Relaxed structures: Pnma ZrPtGe(100) on Fm-3m Cu(100)

2 cells of ZrPtGe(100) on 9 of Cu(100), with [010] along [011]; the film is strained by −1.5% and −4.8% in the plane and +3.6% along its normal. The learned potential PET-MAD placed the film on the substrate, for up to three pairs of terminations. DFT then relaxed up to 6 Å on each side of the interface, with the rest of the substrate held and the rest of the film rigid, and the same atoms of each slab alone.

The interface (63 Cu, 16 Ge, 16 Pt and 16 Zr atoms), relaxed in r2SCAN+rVV10:
111
Lattice="7.5718 0 0 0 7.5718 0 0 0 38.4" pbc="T T F"
Cu 0 2.523 6.705
Cu 2.524 2.523 6.705
Cu 5.048 2.523 6.705
Cu 0 5.047 6.705
Cu 2.524 5.047 6.705
Cu 5.048 5.047 6.705
Cu 0 7.57 6.705
Cu 2.524 7.57 6.705
Cu 5.048 7.57 6.705
Cu 1.261 1.261 8.423
Cu 3.785 1.261 8.423
Cu 6.309 1.261 8.423
Cu 1.261 3.784 8.423
Cu 3.785 3.784 8.423
Cu 6.309 3.784 8.423
Cu 1.261 6.308 8.423
Cu 3.785 6.308 8.423
Cu 6.309 6.308 8.423
Cu 0.001 0.001 10.201
Cu 2.525 0.001 10.201
Cu 5.048 0.001 10.201
Cu 0.001 2.525 10.201
Cu 2.525 2.525 10.201
Cu 5.048 2.525 10.201
Cu 0.001 5.049 10.201
Cu 2.525 5.049 10.201
Cu 5.048 5.049 10.201
Cu 1.262 1.262 11.955
Cu 3.786 1.262 11.955
Cu 6.31 1.262 11.955
Cu 1.262 3.786 11.955
Cu 3.786 3.786 11.955
Cu 6.31 3.786 11.955
Cu 1.262 6.31 11.955
Cu 3.786 6.31 11.955
Cu 6.31 6.31 11.955
Cu 2.533 0.003 13.74
Cu 7.562 0.002 13.739
Cu 2.539 2.508 13.712
Cu 5.048 2.512 13.725
Cu 7.556 2.507 13.712
Cu 0.001 5.065 13.743
Cu 2.521 5.065 13.743
Cu 5.046 5.055 13.722
Cu 5.047 7.556 13.755
Cu 1.26 3.731 15.424
Cu 6.317 1.25 15.513
Cu 1.263 1.305 15.508
Cu 3.78 1.251 15.514
Cu 3.786 3.773 15.467
Cu 6.306 3.773 15.465
Cu 3.796 6.296 15.541
Cu 6.295 6.295 15.539
Cu 1.26 6.378 15.495
Cu 0.045 5.001 17.118
Cu 2.466 5.001 17.118
Cu 5.051 2.51 17.169
Cu 0.003 0.083 17.3
Cu 2.522 0.09 17.303
Cu 7.538 2.549 17.363
Cu 2.563 2.552 17.372
Cu 5.04 4.933 17.371
Cu 5.049 7.511 17.365
Pt 1.25 3.99 19.233
Zr 3.311 6.059 19.293
Zr 6.761 6.058 19.293
Zr 1.252 1.196 19.565
Zr 5.028 1.544 19.612
Pt 5.035 4.285 20.531
Ge 2.952 3.008 20.908
Ge 7.117 3.006 20.905
Ge 1.249 6.329 21.019
Ge 5.035 6.807 21.245
Pt 3.032 0.572 21.773
Pt 7.037 0.572 21.768
Zr 3.128 5.236 22.654
Zr 6.94 5.236 22.653
Zr 5.035 2.43 22.931
Zr 1.247 2.475 23.026
Pt 5.035 7.149 23.818
Pt 1.248 7.167 23.813
Ge 3.144 0.989 24.513
Ge 6.924 0.989 24.513
Ge 5.033 4.737 24.551
Ge 1.247 4.773 24.566
Pt 3.139 3.347 25.283
Pt 6.925 3.347 25.283
Zr 3.141 6.235 26.05
Zr 6.927 6.235 26.05
Zr 1.249 1.41 26.471
Zr 5.035 1.41 26.471
Pt 1.247 4.307 27.223
Pt 5.033 4.307 27.223
Ge 3.139 2.911 27.959
Ge 6.925 2.911 27.959
Ge 1.251 6.658 27.985
Ge 5.037 6.658 27.985
Pt 3.144 0.535 28.691
Pt 6.93 0.535 28.691
Zr 3.142 5.217 29.583
Zr 6.928 5.217 29.583
Zr 1.248 2.401 29.949
Zr 5.034 2.401 29.949
Pt 1.249 7.138 30.522
Pt 5.035 7.138 30.522
Ge 3.144 0.826 31.538
Ge 6.93 0.826 31.538
Pt 3.143 3.359 31.728
Pt 6.929 3.359 31.728
Ge 1.249 4.969 31.808
Ge 5.035 4.969 31.808

The strained slab of Pnma ZrPtGe(100) alone (16 Ge, 16 Pt and 16 Zr atoms), relaxed in r2SCAN+rVV10:
48
Lattice="7.5718 0 0 0 7.5718 0 0 0 25.6" pbc="T T F"
Zr 3.137 6.025 6.534
Zr 6.923 6.026 6.533
Zr 1.244 1.415 6.827
Zr 5.031 1.415 6.827
Pt 1.245 4.321 7.515
Pt 5.031 4.321 7.515
Ge 3.138 2.875 8.152
Ge 6.924 2.875 8.154
Ge 1.245 6.706 8.34
Ge 5.031 6.706 8.34
Pt 3.138 0.532 9.071
Pt 6.924 0.532 9.071
Zr 3.138 5.175 9.831
Zr 6.924 5.175 9.831
Zr 1.245 2.464 10.211
Zr 5.031 2.464 10.211
Pt 1.245 7.125 10.993
Pt 5.031 7.125 10.993
Ge 3.139 0.965 11.732
Ge 6.924 0.965 11.732
Ge 1.244 4.75 11.774
Ge 5.03 4.75 11.774
Pt 3.137 3.333 12.49
Pt 6.923 3.333 12.49
Zr 3.138 6.221 13.257
Zr 6.924 6.221 13.257
Zr 1.246 1.396 13.678
Zr 5.032 1.396 13.678
Pt 1.244 4.293 14.43
Pt 5.03 4.293 14.43
Ge 3.136 2.896 15.166
Ge 6.922 2.896 15.166
Ge 1.248 6.644 15.191
Ge 5.034 6.644 15.191
Pt 3.142 0.521 15.898
Pt 6.928 0.521 15.898
Zr 3.139 5.203 16.79
Zr 6.925 5.203 16.79
Zr 1.246 2.386 17.156
Zr 5.032 2.386 17.156
Pt 1.247 7.124 17.729
Pt 5.032 7.124 17.729
Ge 3.141 0.812 18.746
Ge 6.927 0.812 18.746
Pt 3.14 3.345 18.935
Pt 6.926 3.345 18.935
Ge 1.246 4.955 19.015
Ge 5.032 4.955 19.015

The interface (63 Cu, 16 Ge, 16 Pt and 16 Zr atoms), relaxed in r2SCAN+rVV10:
111
Lattice="7.5718 0 0 0 7.5718 0 0 0 38.4" pbc="T T F"
Cu 0 2.523 6.759
Cu 2.524 2.523 6.759
Cu 5.048 2.523 6.759
Cu 0 5.047 6.759
Cu 2.524 5.047 6.759
Cu 5.048 5.047 6.759
Cu 0 7.57 6.759
Cu 2.524 7.57 6.759
Cu 5.048 7.57 6.759
Cu 1.261 1.261 8.477
Cu 3.785 1.261 8.477
Cu 6.309 1.261 8.477
Cu 1.261 3.784 8.477
Cu 3.785 3.784 8.477
Cu 6.309 3.784 8.477
Cu 1.261 6.308 8.477
Cu 3.785 6.308 8.477
Cu 6.309 6.308 8.477
Cu 0.001 0.001 10.255
Cu 2.525 0.001 10.255
Cu 5.048 0.001 10.255
Cu 0.001 2.525 10.255
Cu 2.525 2.525 10.255
Cu 5.048 2.525 10.255
Cu 0.001 5.049 10.255
Cu 2.525 5.049 10.255
Cu 5.048 5.049 10.255
Cu 1.262 1.262 12.009
Cu 3.786 1.262 12.009
Cu 6.31 1.262 12.009
Cu 1.262 3.786 12.009
Cu 3.786 3.786 12.009
Cu 6.31 3.786 12.009
Cu 1.262 6.31 12.009
Cu 3.786 6.31 12.009
Cu 6.31 6.31 12.009
Cu 0 0.024 13.808
Cu 2.507 0.018 13.792
Cu 5.066 0.018 13.792
Cu 0 2.516 13.789
Cu 2.5 2.511 13.777
Cu 5.073 2.511 13.777
Cu 0 5.04 13.808
Cu 2.51 5.044 13.803
Cu 5.063 5.044 13.803
Cu 3.788 1.29 15.535
Cu 3.787 3.728 15.499
Cu 3.787 6.336 15.494
Cu 1.242 3.736 15.588
Cu 6.33 3.736 15.59
Cu 1.248 6.339 15.554
Cu 6.327 6.34 15.555
Cu 1.221 1.291 15.65
Cu 6.352 1.293 15.654
Cu 2.568 4.995 17.184
Cu 5.007 4.999 17.184
Cu 2.561 0.03 17.252
Cu 5.015 0.03 17.256
Cu 0.002 5.075 17.253
Cu 2.556 2.528 17.419
Cu 5.012 2.531 17.427
Cu 0.005 7.558 17.525
Cu 0 2.546 17.656
Pt 1.752 6.223 19.235
Pt 5.846 6.222 19.232
Ge 1.87 1.18 19.374
Ge 5.731 1.179 19.369
Ge 3.799 4.675 19.352
Ge 0.014 4.494 19.509
Pt 3.801 2.38 20.432
Pt 0.013 2.3 20.544
Zr 3.801 7.107 21.042
Zr 0.013 7.122 21.169
Zr 1.948 4.32 21.546
Zr 5.652 4.321 21.546
Pt 1.926 1.446 22.427
Pt 5.674 1.446 22.428
Ge 0.014 2.886 23.09
Ge 3.8 2.875 23.105
Ge 1.931 6.641 23.074
Ge 5.668 6.641 23.075
Pt 3.799 5.246 23.84
Pt 0.014 5.262 23.806
Zr 0.014 0.56 24.612
Zr 3.8 0.56 24.612
Zr 1.908 3.307 25.034
Zr 5.694 3.307 25.034
Pt 1.905 6.196 25.798
Pt 5.691 6.196 25.798
Ge 0.013 4.789 26.547
Ge 3.798 4.789 26.547
Ge 1.907 1.002 26.556
Ge 5.693 1.002 26.556
Pt 0.016 2.423 27.245
Pt 3.802 2.423 27.245
Zr 0.011 7.066 28.125
Zr 3.797 7.066 28.125
Zr 1.905 4.382 28.485
Zr 5.69 4.382 28.485
Pt 1.906 1.4 29.187
Pt 5.692 1.4 29.187
Ge 0.011 2.827 29.854
Ge 3.797 2.827 29.854
Ge 1.903 6.644 30.241
Ge 5.689 6.644 30.241
Pt 0.011 5.153 30.749
Pt 3.797 5.153 30.749
Zr 0.009 0.623 31.438
Zr 3.795 0.623 31.438
Zr 1.9 3.346 31.722
Zr 5.686 3.346 31.722

The strained slab of Pnma ZrPtGe(100) alone (16 Ge, 16 Pt and 16 Zr atoms), relaxed in r2SCAN+rVV10:
48
Lattice="7.5718 0 0 0 7.5718 0 0 0 25.6" pbc="T T F"
Pt 1.91 6.278 6.553
Pt 5.696 6.278 6.553
Ge 0.017 4.685 6.678
Ge 3.803 4.685 6.678
Ge 1.91 1.195 6.934
Ge 5.696 1.195 6.934
Pt 0.017 2.457 7.799
Pt 3.803 2.457 7.799
Zr 0.017 7.115 8.432
Zr 3.803 7.115 8.432
Zr 1.91 4.399 8.836
Zr 5.696 4.399 8.836
Pt 1.91 1.469 9.677
Pt 5.696 1.469 9.677
Ge 0.017 2.897 10.397
Ge 3.803 2.897 10.397
Ge 1.91 6.673 10.398
Ge 5.696 6.673 10.398
Pt 0.017 5.263 11.149
Pt 3.803 5.263 11.149
Zr 0.017 0.585 11.915
Zr 3.803 0.585 11.915
Zr 1.911 3.332 12.337
Zr 5.697 3.332 12.337
Pt 1.908 6.221 13.101
Pt 5.694 6.221 13.101
Ge 0.015 4.814 13.85
Ge 3.801 4.814 13.85
Ge 1.91 1.027 13.859
Ge 5.696 1.027 13.859
Pt 0.019 2.448 14.548
Pt 3.805 2.448 14.548
Zr 0.014 7.091 15.428
Zr 3.8 7.091 15.428
Zr 1.908 4.407 15.788
Zr 5.693 4.407 15.788
Pt 1.909 1.425 16.49
Pt 5.695 1.425 16.49
Ge 0.014 2.852 17.157
Ge 3.8 2.852 17.157
Ge 1.906 6.669 17.544
Ge 5.692 6.669 17.544
Pt 0.014 5.178 18.052
Pt 3.8 5.178 18.052
Zr 0.012 0.648 18.741
Zr 3.798 0.648 18.741
Zr 1.903 3.371 19.025
Zr 5.689 3.371 19.025

The interface (63 Cu, 16 Ge, 16 Pt and 16 Zr atoms), relaxed in r2SCAN+rVV10:
111
Lattice="7.5718 0 0 0 7.5718 0 0 0 38.4" pbc="T T F"
Cu 0 2.523 6.54
Cu 2.524 2.523 6.54
Cu 5.048 2.523 6.54
Cu 0 5.047 6.54
Cu 2.524 5.047 6.54
Cu 5.048 5.047 6.54
Cu 0 7.57 6.54
Cu 2.524 7.57 6.54
Cu 5.048 7.57 6.54
Cu 1.261 1.261 8.258
Cu 3.785 1.261 8.258
Cu 6.309 1.261 8.258
Cu 1.261 3.784 8.258
Cu 3.785 3.784 8.258
Cu 6.309 3.784 8.258
Cu 1.261 6.308 8.258
Cu 3.785 6.308 8.258
Cu 6.309 6.308 8.258
Cu 0.001 0.001 10.036
Cu 2.525 0.001 10.036
Cu 5.048 0.001 10.036
Cu 0.001 2.525 10.036
Cu 2.525 2.525 10.036
Cu 5.048 2.525 10.036
Cu 0.001 5.049 10.036
Cu 2.525 5.049 10.036
Cu 5.048 5.049 10.036
Cu 1.262 1.262 11.789
Cu 3.786 1.262 11.789
Cu 6.31 1.262 11.789
Cu 1.262 3.786 11.789
Cu 3.786 3.786 11.789
Cu 6.31 3.786 11.789
Cu 1.262 6.31 11.789
Cu 3.786 6.31 11.789
Cu 6.31 6.31 11.789
Cu 2.495 2.501 13.544
Cu 5.072 2.501 13.542
Cu 0.002 0.02 13.586
Cu 2.496 0.031 13.569
Cu 5.069 0.033 13.568
Cu 0.001 2.501 13.574
Cu 2.509 5.047 13.608
Cu 5.06 5.049 13.612
Cu 0.001 5.054 13.597
Cu 3.781 3.642 15.242
Cu 1.231 3.69 15.346
Cu 6.342 3.687 15.332
Cu 3.778 6.437 15.254
Cu 3.777 1.308 15.367
Cu 1.231 6.39 15.372
Cu 6.343 6.404 15.356
Cu 1.229 1.279 15.482
Cu 6.336 1.289 15.471
Cu 4.974 5.009 16.722
Cu 2.608 5 16.755
Cu 7.554 5.003 16.986
Cu 2.571 0.056 17.126
Cu 4.996 0.071 17.103
Cu 2.504 2.607 17.331
Cu 5.059 2.626 17.328
Cu 7.554 7.558 17.443
Cu 7.57 2.482 17.487
Zr 1.73 5.784 18.93
Zr 5.747 5.787 18.926
Pt 1.776 1.089 19.386
Pt 5.699 1.089 19.394
Ge 1.868 3.416 20.081
Ge 5.606 3.421 20.073
Ge 3.737 7.33 20.11
Ge 7.524 7.312 20.299
Pt 7.523 4.84 20.994
Pt 3.736 4.899 20.96
Zr 3.738 2.051 21.705
Zr 7.521 2.077 21.734
Zr 5.601 6.85 22.162
Zr 1.873 6.851 22.162
Pt 1.854 3.958 22.923
Pt 5.62 3.958 22.923
Ge 1.846 1.586 23.663
Ge 5.626 1.585 23.665
Ge 3.737 5.361 23.673
Ge 7.523 5.365 23.658
Pt 3.735 0.172 24.415
Pt 7.521 0.172 24.415
Zr 3.737 3.061 25.182
Zr 7.523 3.061 25.182
Zr 1.845 5.807 25.604
Zr 5.631 5.807 25.604
Pt 1.842 1.125 26.368
Pt 5.628 1.125 26.368
Ge 1.845 3.499 27.124
Ge 5.631 3.499 27.124
Ge 3.735 7.296 27.11
Ge 7.521 7.296 27.11
Pt 3.74 4.916 27.815
Pt 7.526 4.916 27.815
Zr 3.737 2.059 28.636
Zr 7.522 2.059 28.636
Zr 1.843 6.792 29.102
Zr 5.628 6.792 29.102
Pt 1.846 4.077 29.749
Pt 5.632 4.077 29.749
Ge 1.841 1.705 30.719
Ge 5.627 1.705 30.719
Pt 3.736 0.166 30.93
Pt 7.522 0.166 30.93
Ge 3.737 5.361 30.928
Ge 7.523 5.361 30.928
Zr 3.733 3.014 31.96
Zr 7.519 3.014 31.96

The strained slab of Pnma ZrPtGe(100) alone (16 Ge, 16 Pt and 16 Zr atoms), relaxed in r2SCAN+rVV10:
48
Lattice="7.5718 0 0 0 7.5718 0 0 0 26.88" pbc="T T F"
Zr 1.652 5.925 6.84
Zr 5.806 5.925 6.84
Pt 1.874 1.158 7.877
Pt 5.583 1.158 7.877
Ge 1.831 3.552 7.888
Ge 5.627 3.552 7.889
Ge 3.729 7.107 7.981
Ge 7.515 7.294 8.268
Pt 3.729 4.811 9.051
Pt 7.515 4.841 9.069
Zr 3.729 2.083 9.714
Zr 7.515 2.116 9.769
Zr 1.852 6.828 10.195
Zr 5.605 6.828 10.195
Pt 1.842 3.98 11.014
Pt 5.616 3.98 11.013
Ge 1.839 1.59 11.706
Ge 5.617 1.59 11.706
Ge 3.729 5.402 11.72
Ge 7.515 5.408 11.71
Pt 3.728 0.205 12.472
Pt 7.513 0.205 12.472
Zr 3.729 3.093 13.239
Zr 7.515 3.093 13.239
Zr 1.837 5.84 13.66
Zr 5.623 5.84 13.66
Pt 1.834 1.158 14.425
Pt 5.62 1.158 14.425
Ge 1.837 3.532 15.181
Ge 5.623 3.532 15.181
Ge 3.727 7.329 15.167
Ge 7.513 7.329 15.167
Pt 3.732 4.948 15.872
Pt 7.518 4.948 15.872
Zr 3.729 2.091 16.693
Zr 7.515 2.091 16.693
Zr 1.835 6.825 17.159
Zr 5.621 6.825 17.159
Pt 1.838 4.109 17.806
Pt 5.624 4.109 17.806
Ge 1.833 1.738 18.776
Ge 5.619 1.738 18.776
Pt 3.728 0.199 18.986
Pt 7.514 0.199 18.986
Ge 3.729 5.393 18.985
Ge 7.515 5.393 18.985
Zr 3.725 3.046 20.017
Zr 7.511 3.046 20.017
